Relaxed structures from a DFT study of the etch step *OH + *OH → *O + H2O(g) (H2O forming from OH and a neighbouring OH; once the site has reacted with 2 HF) on bare tetragonal SrTiO3(001), SrO-ended

They can include metastable forms and reference structures, such as a clean host or a free molecule. Learned potentials proposed many of the starting structures, and made any amorphous part.

A slab (FHO56Sr24Ti16), relaxed in r2SCAN+rVV10 with the first 40 atoms held:
98
Lattice="11.0046 0 0 0 11.0046 0 0 0 22.5" pbc="T T F"
O 5.495 0.001 6
O 10.998 0.001 6
O 2.754 2.752 6
O 8.257 2.752 6
O 5.495 5.503 6
O 10.998 5.503 6
O 2.754 8.255 6
O 8.257 8.255 6
Sr 2.751 0.003 6.193
Sr 8.253 0.003 6.193
Sr 5.499 2.754 6.193
Sr 11.001 2.754 6.193
Sr 2.751 5.505 6.193
Sr 8.253 5.505 6.193
Sr 5.499 8.256 6.193
Sr 11.001 8.256 6.193
Ti 5.501 0.002 7.918
Ti 11.003 0.002 7.918
Ti 2.749 2.753 7.918
Ti 8.252 2.753 7.918
Ti 5.501 5.505 7.918
Ti 11.003 5.505 7.918
Ti 2.749 8.256 7.918
Ti 8.252 8.256 7.918
O 4.061 1.313 7.957
O 9.564 1.313 7.957
O 1.31 1.441 7.95
O 6.812 1.441 7.95
O 4.188 4.064 7.958
O 9.69 4.064 7.958
O 1.437 4.192 7.951
O 6.939 4.192 7.951
O 4.061 6.816 7.957
O 9.564 6.816 7.957
O 1.31 6.943 7.95
O 6.812 6.943 7.95
O 4.188 9.567 7.958
O 9.69 9.567 7.958
O 1.437 9.694 7.951
O 6.939 9.694 7.951
Sr 8.204 -0.001 9.937
O 8.276 2.732 9.919
O 2.746 2.752 9.904
Sr 5.507 2.756 9.918
Sr 10.995 2.81 9.929
Sr 2.748 5.513 9.919
O 5.483 5.479 9.889
Sr 8.256 5.49 9.92
O 10.997 5.503 9.911
Sr 0.003 8.205 9.932
O 2.719 8.29 9.919
Sr 5.491 8.257 9.926
O 8.299 8.31 9.923
Sr 2.808 11.002 9.922
O 5.504 11 9.913
O 10.966 10.958 9.969
Ti 0.007 0.015 11.816
O 1.44 1.308 11.841
O 4.068 4.185 11.848
O 6.926 6.802 11.759
O 4.178 6.936 11.846
Ti 5.508 0 11.931
O 6.939 1.313 11.878
O 4.191 1.435 11.87
O 9.711 1.427 11.945
Ti 8.252 2.736 11.947
Ti 2.752 2.765 11.9
O 1.316 4.073 11.873
O 6.818 4.061 11.857
O 9.572 4.188 11.889
Ti 5.5 5.511 11.874
Ti 10.995 5.523 11.937
O 1.439 6.814 11.864
O 9.696 6.952 11.883
Ti 8.235 8.245 11.939
O 6.821 9.574 11.88
O 4.064 9.691 11.885
Ti 2.725 8.261 11.952
O 1.287 9.58 11.983
O 9.592 9.719 12.111
Sr 5.496 2.776 13.631
Sr 2.768 5.511 13.632
Sr 8.193 5.493 13.639
Sr 5.481 8.214 13.646
Sr 2.804 0.05 13.659
Sr 0.027 2.816 13.666
O 5.508 0.01 13.84
O 2.778 2.777 13.808
O 8.211 2.773 13.84
O 0.011 5.519 13.839
O 5.508 5.513 13.797
O 8.066 8.061 13.781
O 2.791 8.199 13.839
Sr 10.907 8.225 13.79
Sr 8.182 10.947 13.8
O 0.322 0.333 14.011
H 10.806 10.831 14.672
F 9.773 9.807 15.308

A slab (F2H2O56Sr24Ti16), relaxed in r2SCAN+rVV10 with the first 40 atoms held:
100
Lattice="11.0046 0 0 0 11.0046 0 0 0 22.5" pbc="T T F"
O 5.495 0.001 6
O 10.998 0.001 6
O 2.754 2.752 6
O 8.257 2.752 6
O 5.495 5.503 6
O 10.998 5.503 6
O 2.754 8.255 6
O 8.257 8.255 6
Sr 2.751 0.003 6.193
Sr 8.253 0.003 6.193
Sr 5.499 2.754 6.193
Sr 11.001 2.754 6.193
Sr 2.751 5.505 6.193
Sr 8.253 5.505 6.193
Sr 5.499 8.256 6.193
Sr 11.001 8.256 6.193
Ti 5.501 0.002 7.918
Ti 11.003 0.002 7.918
Ti 2.749 2.753 7.918
Ti 8.252 2.753 7.918
Ti 5.501 5.505 7.918
Ti 11.003 5.505 7.918
Ti 2.749 8.256 7.918
Ti 8.252 8.256 7.918
O 4.061 1.313 7.957
O 9.564 1.313 7.957
O 1.31 1.441 7.95
O 6.812 1.441 7.95
O 4.188 4.064 7.958
O 9.69 4.064 7.958
O 1.437 4.192 7.951
O 6.939 4.192 7.951
O 4.061 6.816 7.957
O 9.564 6.816 7.957
O 1.31 6.943 7.95
O 6.812 6.943 7.95
O 4.188 9.567 7.958
O 9.69 9.567 7.958
O 1.437 9.694 7.951
O 6.939 9.694 7.951
O 5.459 0.056 9.919
O 2.798 2.718 9.95
O 8.267 2.724 9.915
Sr 5.551 2.751 9.939
Sr 10.937 2.807 9.936
O 5.458 5.465 9.895
Sr 8.251 5.493 9.922
O 10.998 5.506 9.9
Sr 2.755 5.564 9.931
Sr 0.002 8.212 9.933
Sr 5.485 8.242 9.929
O 2.729 8.279 9.91
O 8.322 8.288 9.897
Sr 2.804 10.956 9.935
Sr 8.207 11.002 9.949
O 10.99 10.993 9.97
Ti 0.025 0.019 11.831
Ti 2.742 2.766 11.801
O 1.308 4.063 11.833
O 6.927 6.794 11.751
O 6.83 9.557 11.756
O 1.466 1.319 11.885
O 6.933 1.314 11.9
O 9.711 1.431 11.938
O 6.815 4.057 11.857
O 4.045 4.178 11.916
O 9.563 4.189 11.871
Ti 5.496 5.488 11.908
Ti 10.992 5.524 11.922
O 1.439 6.816 11.861
O 4.176 6.938 11.861
O 9.693 6.951 11.858
Ti 8.229 8.243 11.903
O 1.281 9.57 11.944
O 4.051 9.703 11.873
Ti 8.242 2.731 11.964
Ti 2.732 8.277 11.962
Ti 5.522 10.987 11.96
O 4.167 1.467 12.1
O 9.599 9.723 12.082
Sr 8.208 5.512 13.633
Sr 5.514 8.206 13.649
Sr 10.972 2.833 13.682
Sr 2.735 5.567 13.653
Sr 2.881 0.002 13.813
Sr 5.561 2.733 13.788
O 8.223 2.792 13.847
O 5.543 5.526 13.806
O 10.987 5.538 13.814
O 8.07 8.1 13.752
O 2.774 8.235 13.841
Sr 10.908 8.222 13.772
O 5.663 10.786 13.793
Sr 8.21 10.881 13.819
O 0.332 0.32 13.991
O 2.457 3.082 13.966
H 2.963 2.583 14.646
H 10.832 10.817 14.666
F 4.016 1.606 15.306
F 9.813 9.774 15.31

A slab (F2H2O56Sr24Ti16), relaxed in r2SCAN+rVV10 with the first 40 atoms held:
100
Lattice="11.0046 0 0 0 11.0046 0 0 0 22.5" pbc="T T F"
O 5.495 0.001 6
O 10.998 0.001 6
O 2.754 2.752 6
O 8.257 2.752 6
O 5.495 5.503 6
O 10.998 5.503 6
O 2.754 8.255 6
O 8.257 8.255 6
Sr 2.751 0.003 6.193
Sr 8.253 0.003 6.193
Sr 5.499 2.754 6.193
Sr 11.001 2.754 6.193
Sr 2.751 5.505 6.193
Sr 8.253 5.505 6.193
Sr 5.499 8.256 6.193
Sr 11.001 8.256 6.193
Ti 5.501 0.002 7.918
Ti 11.003 0.002 7.918
Ti 2.749 2.753 7.918
Ti 8.252 2.753 7.918
Ti 5.501 5.505 7.918
Ti 11.003 5.505 7.918
Ti 2.749 8.256 7.918
Ti 8.252 8.256 7.918
O 4.061 1.313 7.957
O 9.564 1.313 7.957
O 1.31 1.441 7.95
O 6.812 1.441 7.95
O 4.188 4.064 7.958
O 9.69 4.064 7.958
O 1.437 4.192 7.951
O 6.939 4.192 7.951
O 4.061 6.816 7.957
O 9.564 6.816 7.957
O 1.31 6.943 7.95
O 6.812 6.943 7.95
O 4.188 9.567 7.958
O 9.69 9.567 7.958
O 1.437 9.694 7.951
O 6.939 9.694 7.951
O 5.478 0.024 9.914
O 8.266 2.743 9.913
Sr 5.552 2.751 9.934
Sr 10.941 2.815 9.942
O 5.43 5.431 9.899
O 0.011 5.486 9.912
Sr 8.272 5.481 9.918
Sr 2.754 5.555 9.941
Sr 0 8.203 9.934
O 2.722 8.28 9.914
Sr 5.49 8.266 9.933
O 8.319 8.33 9.9
Sr 2.806 10.949 9.924
Sr 8.201 11.001 9.942
O 2.793 2.791 9.953
O 10.969 10.958 9.953
O 6.957 6.798 11.663
Ti 11 0.009 11.806
O 1.469 1.281 11.807
Ti 2.741 2.755 11.806
O 4.19 6.95 11.846
O 6.961 1.291 11.874
O 9.724 1.446 11.913
O 1.304 4.031 11.918
O 6.794 4.041 11.871
O 9.557 4.198 11.887
Ti 5.514 5.53 11.903
O 1.459 6.793 11.875
O 9.714 6.961 11.867
Ti 8.226 8.24 11.902
O 6.804 9.565 11.851
O 4.048 9.707 11.876
Ti 5.503 0.022 11.959
O 4.199 1.476 11.957
Ti 8.235 2.742 11.962
Ti 0.009 5.519 11.963
Ti 2.728 8.252 11.96
O 1.273 9.554 11.962
O 4.024 4.177 12.074
O 9.577 9.732 12.074
Sr 8.221 5.533 13.642
Sr 10.964 2.79 13.69
O 5.677 5.686 13.748
O 8.072 8.075 13.748
Sr 5.506 8.25 13.661
Sr 2.766 10.989 13.67
O 8.22 2.762 13.845
Sr 5.521 2.866 13.779
O 10.99 5.537 13.845
Sr 2.829 5.578 13.796
O 2.792 8.217 13.845
Sr 10.883 8.233 13.779
Sr 8.177 10.926 13.796
O 5.535 10.969 13.845
O 0.263 0.28 13.955
O 2.472 2.485 13.955
H 2.968 2.999 14.633
H 10.755 10.787 14.633
F 3.964 4 15.311
F 9.754 9.792 15.312

A slab (F2H2O56Sr24Ti16), relaxed in r2SCAN+rVV10 with the first 40 atoms held:
100
Lattice="11.0046 0 0 0 11.0046 0 0 0 22.5" pbc="T T F"
O 5.495 0.001 6
O 10.998 0.001 6
O 2.754 2.752 6
O 8.257 2.752 6
O 5.495 5.503 6
O 10.998 5.503 6
O 2.754 8.255 6
O 8.257 8.255 6
Sr 2.751 0.003 6.193
Sr 8.253 0.003 6.193
Sr 5.499 2.754 6.193
Sr 11.001 2.754 6.193
Sr 2.751 5.505 6.193
Sr 8.253 5.505 6.193
Sr 5.499 8.256 6.193
Sr 11.001 8.256 6.193
Ti 5.501 0.002 7.918
Ti 11.003 0.002 7.918
Ti 2.749 2.753 7.918
Ti 8.252 2.753 7.918
Ti 5.501 5.505 7.918
Ti 11.003 5.505 7.918
Ti 2.749 8.256 7.918
Ti 8.252 8.256 7.918
O 4.061 1.313 7.957
O 9.564 1.313 7.957
O 1.31 1.441 7.95
O 6.812 1.441 7.95
O 4.188 4.064 7.958
O 9.69 4.064 7.958
O 1.437 4.192 7.951
O 6.939 4.192 7.951
O 4.061 6.816 7.957
O 9.564 6.816 7.957
O 1.31 6.943 7.95
O 6.812 6.943 7.95
O 4.188 9.567 7.958
O 9.69 9.567 7.958
O 1.437 9.694 7.951
O 6.939 9.694 7.951
O 8.266 2.736 9.912
Sr 5.557 2.758 9.922
O 0.047 5.458 9.918
O 5.463 5.452 9.895
Sr 8.246 5.49 9.926
Sr 2.752 5.558 9.935
Sr 0.008 8.219 9.93
Sr 5.49 8.248 9.928
O 2.705 8.28 9.916
O 8.277 8.331 9.897
Sr 2.801 10.947 9.928
O 5.508 11.002 9.901
Sr 8.21 10.997 9.94
O 2.715 2.81 9.951
Sr 10.952 2.817 9.956
O 10.994 10.974 9.971
O 6.936 6.79 11.747
Ti 0.007 0.031 11.834
O 4.224 1.465 11.83
Ti 2.749 2.744 11.804
O 4.201 6.959 11.83
O 9.706 6.993 11.765
O 1.508 1.275 11.851
O 6.968 1.296 11.878
O 9.746 1.464 11.922
Ti 8.26 2.737 11.95
O 6.803 4.046 11.866
O 4.026 4.194 11.941
O 9.552 4.206 11.862
Ti 5.469 5.501 11.91
O 1.466 6.773 11.896
Ti 8.223 8.233 11.901
O 6.806 9.559 11.853
O 4.048 9.704 11.867
Ti 5.501 10.995 11.916
Ti 10.968 5.536 11.961
Ti 2.713 8.24 11.975
O 1.268 9.549 11.991
O 1.318 4.013 12.101
O 9.576 9.755 12.084
Sr 5.553 2.729 13.647
Sr 8.175 5.512 13.648
Sr 5.491 8.215 13.644
Sr 2.809 10.978 13.683
O 8.239 2.772 13.844
Sr 2.693 5.53 13.782
O 5.531 5.555 13.804
O 10.785 5.672 13.794
O 8.103 8.07 13.753
O 2.825 8.206 13.846
Sr 10.817 8.242 13.799
Sr 8.166 10.93 13.792
O 5.527 10.987 13.816
Sr 10.924 2.896 13.856
O 0.311 0.357 13.989
O 3.079 2.461 13.962
H 2.556 2.947 14.639
H 10.797 10.863 14.658
F 1.575 3.992 15.312
F 9.748 9.851 15.309

A slab (F2O55Sr24Ti16), relaxed in r2SCAN+rVV10 with the first 40 atoms held:
97
Lattice="11.0046 0 0 0 11.0046 0 0 0 22.5" pbc="T T F"
O 5.495 0.001 6
O 10.998 0.001 6
O 2.754 2.752 6
O 8.257 2.752 6
O 5.495 5.503 6
O 10.998 5.503 6
O 2.754 8.255 6
O 8.257 8.255 6
Sr 2.751 0.003 6.193
Sr 8.253 0.003 6.193
Sr 5.499 2.754 6.193
Sr 11.001 2.754 6.193
Sr 2.751 5.505 6.193
Sr 8.253 5.505 6.193
Sr 5.499 8.256 6.193
Sr 11.001 8.256 6.193
Ti 5.501 0.002 7.918
Ti 11.003 0.002 7.918
Ti 2.749 2.753 7.918
Ti 8.252 2.753 7.918
Ti 5.501 5.505 7.918
Ti 11.003 5.505 7.918
Ti 2.749 8.256 7.918
Ti 8.252 8.256 7.918
O 4.061 1.313 7.957
O 9.564 1.313 7.957
O 1.31 1.441 7.95
O 6.812 1.441 7.95
O 4.188 4.064 7.958
O 9.69 4.064 7.958
O 1.437 4.192 7.951
O 6.939 4.192 7.951
O 4.061 6.816 7.957
O 9.564 6.816 7.957
O 1.31 6.943 7.95
O 6.812 6.943 7.95
O 4.188 9.567 7.958
O 9.69 9.567 7.958
O 1.437 9.694 7.951
O 6.939 9.694 7.951
O 5.475 0.03 9.925
Sr 5.569 2.744 9.915
O 2.794 2.806 9.925
O 8.251 2.755 9.913
Sr 10.938 2.77 9.926
O 5.438 5.441 9.913
O 0.015 5.475 9.925
Sr 8.266 5.494 9.923
Sr 2.744 5.575 9.915
O 2.745 8.266 9.912
Sr 5.49 8.259 9.932
O 8.283 8.285 9.911
Sr 10.996 8.254 9.945
Sr 2.755 10.934 9.917
O 11.001 10.991 9.923
Sr 8.255 10.995 9.953
Ti 2.749 2.759 11.73
O 6.935 6.771 11.746
O 1.503 1.335 11.82
Ti 10.998 0.013 11.941
O 6.944 1.307 11.888
O 9.715 1.469 11.859
Ti 8.255 2.733 11.941
O 6.805 4.043 11.878
O 9.566 4.199 11.895
Ti 5.499 5.515 11.908
O 1.472 6.782 11.855
O 4.189 6.94 11.876
O 9.713 6.964 11.891
Ti 8.227 8.247 11.924
O 1.287 9.549 11.906
O 6.78 9.546 11.858
O 4.039 9.708 11.887
O 4.18 1.477 11.979
O 1.341 4.034 11.98
O 4.04 4.166 12.013
Ti 10.988 5.545 11.966
Ti 2.71 8.266 11.952
O 9.54 9.72 12.032
Ti 5.521 10.996 11.954
Sr 5.565 2.757 13.638
Sr 8.205 5.511 13.65
Sr 2.73 5.577 13.643
Sr 2.746 10.998 13.636
Sr 10.96 2.759 13.653
Sr 5.49 8.234 13.666
O 0.189 0.204 13.768
O 8.25 2.75 13.845
O 5.55 5.538 13.826
O 8.054 8.062 13.755
O 2.764 8.233 13.844
O 5.514 10.992 13.85
O 0.012 5.517 13.851
Sr 10.839 8.39 13.895
Sr 8.299 10.925 13.898
F 2.711 2.694 14.063
F 9.58 9.668 15.445

A slab (F2O55Sr24Ti16), relaxed in r2SCAN+rVV10 with the first 40 atoms held:
97
Lattice="11.0046 0 0 0 11.0046 0 0 0 22.5" pbc="T T F"
O 5.5 0 6
O 11 0 6
O 2.75 2.75 6
O 8.26 2.75 6
O 5.5 5.5 6
O 11 5.5 6
O 2.75 8.25 6
O 8.26 8.25 6
Sr 2.75 0 6.19
Sr 8.25 0 6.19
Sr 5.5 2.75 6.19
Sr 11 2.75 6.19
Sr 2.75 5.5 6.19
Sr 8.25 5.5 6.19
Sr 5.5 8.26 6.19
Sr 11 8.26 6.19
Ti 5.5 0 7.92
Ti 11 0 7.92
Ti 2.75 2.75 7.92
Ti 8.25 2.75 7.92
Ti 5.5 5.5 7.92
Ti 11 5.5 7.92
Ti 2.75 8.26 7.92
Ti 8.25 8.26 7.92
O 4.06 1.31 7.96
O 9.56 1.31 7.96
O 1.31 1.44 7.95
O 6.81 1.44 7.95
O 4.19 4.06 7.96
O 9.69 4.06 7.96
O 1.44 4.19 7.95
O 6.94 4.19 7.95
O 4.06 6.82 7.96
O 9.56 6.82 7.96
O 1.31 6.94 7.95
O 6.81 6.94 7.95
O 4.19 9.57 7.96
O 9.69 9.57 7.96
O 1.44 9.69 7.95
O 6.94 9.69 7.95
O 8.279 2.723 9.925
O 2.753 2.759 9.905
Sr 5.506 2.755 9.922
Sr 10.995 2.831 9.931
Sr 2.746 5.516 9.92
O 5.476 5.468 9.893
Sr 8.257 5.49 9.919
O 10.996 5.502 9.912
Sr 0.004 8.188 9.933
O 2.709 8.3 9.928
Sr 5.488 8.255 9.93
O 8.296 8.309 9.924
Sr 2.83 11.001 9.919
O 5.508 11 9.913
Sr 8.189 11.001 9.943
O 10.963 10.941 9.959
Ti 0.008 0.016 11.774
O 1.458 1.285 11.808
O 6.942 6.777 11.752
O 4.193 6.951 11.85
O 6.96 1.293 11.891
O 4.207 1.449 11.873
Ti 2.75 2.768 11.896
O 6.804 4.038 11.866
O 1.302 4.057 11.876
O 4.051 4.194 11.871
O 9.561 4.198 11.89
Ti 5.499 5.516 11.88
O 1.461 6.795 11.866
O 9.714 6.968 11.893
Ti 8.232 8.249 11.941
O 6.794 9.549 11.882
O 4.043 9.71 11.891
Ti 5.519 -0.001 11.951
O 9.742 1.437 11.963
Ti 8.25 2.738 11.954
Ti 10.993 5.54 11.956
Ti 2.721 8.264 11.969
O 1.263 9.575 12.033
O 9.571 9.738 12.107
Sr 2.799 0.057 13.646
Sr 5.494 2.773 13.639
Sr 2.76 5.517 13.643
Sr 8.19 5.492 13.644
Sr 0.025 2.823 13.661
Sr 5.482 8.221 13.661
O 5.492 0.012 13.848
O 2.742 2.736 13.813
O 8.227 2.771 13.847
O 0.014 5.496 13.846
O 5.511 5.513 13.802
O 8.058 8.044 13.771
O 2.809 8.197 13.847
F 0.296 0.322 13.938
Sr 10.848 8.31 13.861
Sr 8.247 10.953 13.861
F 9.668 9.747 15.336

A slab (F2O55Sr24Ti16), relaxed in r2SCAN+rVV10 with the first 40 atoms held:
97
Lattice="11.0046 0 0 0 11.0046 0 0 0 22.5" pbc="T T F"
O 5.495 0.001 6
O 10.998 0.001 6
O 2.754 2.752 6
O 8.257 2.752 6
O 5.495 5.503 6
O 10.998 5.503 6
O 2.754 8.255 6
O 8.257 8.255 6
Sr 2.751 0.003 6.193
Sr 8.253 0.003 6.193
Sr 5.499 2.754 6.193
Sr 11.001 2.754 6.193
Sr 2.751 5.505 6.193
Sr 8.253 5.505 6.193
Sr 5.499 8.256 6.193
Sr 11.001 8.256 6.193
Ti 5.501 0.002 7.918
Ti 11.003 0.002 7.918
Ti 2.749 2.753 7.918
Ti 8.252 2.753 7.918
Ti 5.501 5.505 7.918
Ti 11.003 5.505 7.918
Ti 2.749 8.256 7.918
Ti 8.252 8.256 7.918
O 4.061 1.313 7.957
O 9.564 1.313 7.957
O 1.31 1.441 7.95
O 6.812 1.441 7.95
O 4.188 4.064 7.958
O 9.69 4.064 7.958
O 1.437 4.192 7.951
O 6.939 4.192 7.951
O 4.061 6.816 7.957
O 9.564 6.816 7.957
O 1.31 6.943 7.95
O 6.812 6.943 7.95
O 4.188 9.567 7.958
O 9.69 9.567 7.958
O 1.437 9.694 7.951
O 6.939 9.694 7.951
O 0.009 0.009 9.95
Sr 8.188 0.005 9.913
O 8.274 2.725 9.923
O 2.685 2.755 9.926
Sr 5.514 2.769 9.927
Sr 11.003 2.824 9.949
O 0.041 5.48 9.913
Sr 2.756 5.503 9.949
O 5.505 5.496 9.907
Sr 8.23 5.494 9.932
Sr 0.014 8.197 9.913
Sr 5.492 8.24 9.923
O 2.702 8.28 9.924
O 8.242 8.313 9.905
Sr 2.812 10.996 9.921
O 5.534 10.976 9.894
Ti 0.001 0.012 11.766
O 4.199 1.407 11.754
O 4.189 6.952 11.845
O 9.672 6.97 11.754
Ti 5.496 -0.001 11.894
O 6.942 1.321 11.876
Ti 2.757 2.736 11.948
O 6.824 4.076 11.88
O 4.062 4.184 11.878
O 9.569 4.184 11.857
Ti 5.466 5.487 11.94
Ti 10.984 5.514 11.938
O 1.422 6.83 11.916
O 6.927 6.835 11.865
Ti 8.239 8.239 11.898
O 6.833 9.587 11.884
O 4.075 9.683 11.867
O 1.406 1.297 11.983
O 9.706 1.408 11.99
Ti 8.274 2.759 11.955
O 1.316 4.076 12.042
Ti 2.748 8.218 11.965
O 1.297 9.606 11.991
O 9.597 9.718 11.959
Sr 5.513 2.717 13.646
Sr 5.496 8.236 13.639
Sr 10.941 8.213 13.641
Sr 2.829 10.994 13.649
Sr 8.2 11.001 13.628
Sr 8.217 5.52 13.657
O 5.49 0.02 13.816
O 2.975 2.567 13.772
O 8.23 2.772 13.848
O 5.499 5.528 13.829
O 10.773 5.677 13.768
O 8.263 8.231 13.818
O 2.806 8.259 13.849
Sr 0.065 2.91 13.883
Sr 2.665 5.388 13.882
F 10.968 10.972 14.079
F 1.374 4.133 15.432
